Relaxed structures from a DFT study of these cases:
- a 2-atom Ir cluster on bare TiN(100)
- a single Ir adatom on bare TiN(100)
- a 3-atom Ir cluster on bare TiN(100)
- a 4-atom Ir cluster on bare TiN(100)
- a 5-atom Ir cluster on bare TiN(100)
- a 6-atom Ir cluster on bare TiN(100)

They can include metastable forms and reference structures, such as a clean host or a free molecule. Learned potentials proposed many of the starting structures, and made any amorphous part.

A slab (Ir6N52Ti52), relaxed in PBEsol with the first 52 atoms held:
110
Lattice="10.77 0 0 0 10.77 0 0 0 24.9" pbc="T T F"
N 0 0 2
Ti 2.071 0.414 2
N 4.142 0.828 2
Ti 6.214 1.243 2
N 8.285 1.657 2
Ti 10.356 2.071 2
N 1.657 2.485 2
Ti 3.728 2.9 2
N 5.799 3.314 2
Ti 7.87 3.728 2
N 9.942 4.142 2
Ti 1.243 4.556 2
N 3.314 4.971 2
Ti 5.385 5.385 2
N 7.456 5.799 2
Ti 9.527 6.214 2
N 0.828 6.628 2
Ti 2.9 7.042 2
N 4.971 7.456 2
Ti 7.042 7.87 2
N 9.113 8.285 2
Ti 0.414 8.699 2
N 2.485 9.113 2
Ti 4.556 9.527 2
N 6.628 9.942 2
Ti 8.699 10.356 2
Ti 0 0 4.112
N 2.071 0.414 4.112
Ti 4.142 0.828 4.112
N 6.214 1.243 4.112
Ti 8.285 1.657 4.112
N 10.356 2.071 4.112
Ti 1.657 2.485 4.112
N 3.728 2.9 4.112
Ti 5.799 3.314 4.112
N 7.87 3.728 4.112
Ti 9.942 4.142 4.112
N 1.243 4.556 4.112
Ti 3.314 4.971 4.112
N 5.385 5.385 4.112
Ti 7.456 5.799 4.112
N 9.527 6.214 4.112
Ti 0.828 6.628 4.112
N 2.9 7.042 4.112
Ti 4.971 7.456 4.112
N 7.042 7.87 4.112
Ti 9.113 8.285 4.112
N 0.414 8.699 4.112
Ti 2.485 9.113 4.112
N 4.556 9.527 4.112
Ti 6.628 9.942 4.112
N 8.699 10.356 4.112
Ti 2.069 0.415 6.2
N 4.146 0.828 6.22
Ti 6.219 1.25 6.2
Ti 10.357 2.062 6.203
N 1.668 2.478 6.247
Ti 3.731 2.904 6.196
Ti 7.862 3.729 6.202
N 9.942 4.142 6.217
Ti 1.251 4.556 6.202
Ti 5.382 5.38 6.196
N 7.445 5.807 6.247
Ti 9.526 6.223 6.203
Ti 2.894 7.035 6.2
N 4.967 7.456 6.22
Ti 7.045 7.87 6.2
Ti 0.407 8.698 6.196
N 2.484 9.112 6.221
Ti 4.556 9.527 6.195
N 6.629 9.943 6.221
Ti 8.706 10.356 6.196
N 8.281 1.649 6.261
N 5.796 3.315 6.256
N 3.317 4.97 6.256
N 0.832 6.636 6.26
N 9.109 8.29 6.258
N 0.004 10.765 6.258
Ti 4.163 0.818 8.198
N 10.4 2.048 8.17
N 7.836 3.759 8.168
N 1.278 4.526 8.168
N 9.483 6.237 8.169
Ti 4.95 7.467 8.198
Ti 2.493 9.123 8.199
Ti 6.62 9.932 8.199
N 2.108 0.398 8.339
N 6.216 1.225 8.345
Ti 8.25 1.603 8.33
Ti 1.724 2.439 8.331
N 3.762 2.878 8.347
Ti 5.79 3.319 8.301
Ti 9.942 4.142 8.279
Ti 3.323 4.966 8.301
N 5.351 5.407 8.347
Ti 7.39 5.846 8.331
Ti 0.863 6.681 8.33
N 2.897 7.06 8.345
N 7.005 7.887 8.339
Ti 9.1 8.297 8.301
N 4.557 9.527 8.347
Ti 0.013 10.758 8.301
N 0.428 8.712 8.354
N 8.686 10.342 8.354
Ir 10.311 2.267 10.126
Ir 8.077 3.753 10.124
Ir 1.036 4.532 10.124
Ir 9.572 6.016 10.126
Ir 9.278 3.141 12.13
Ir 10.604 5.143 12.131
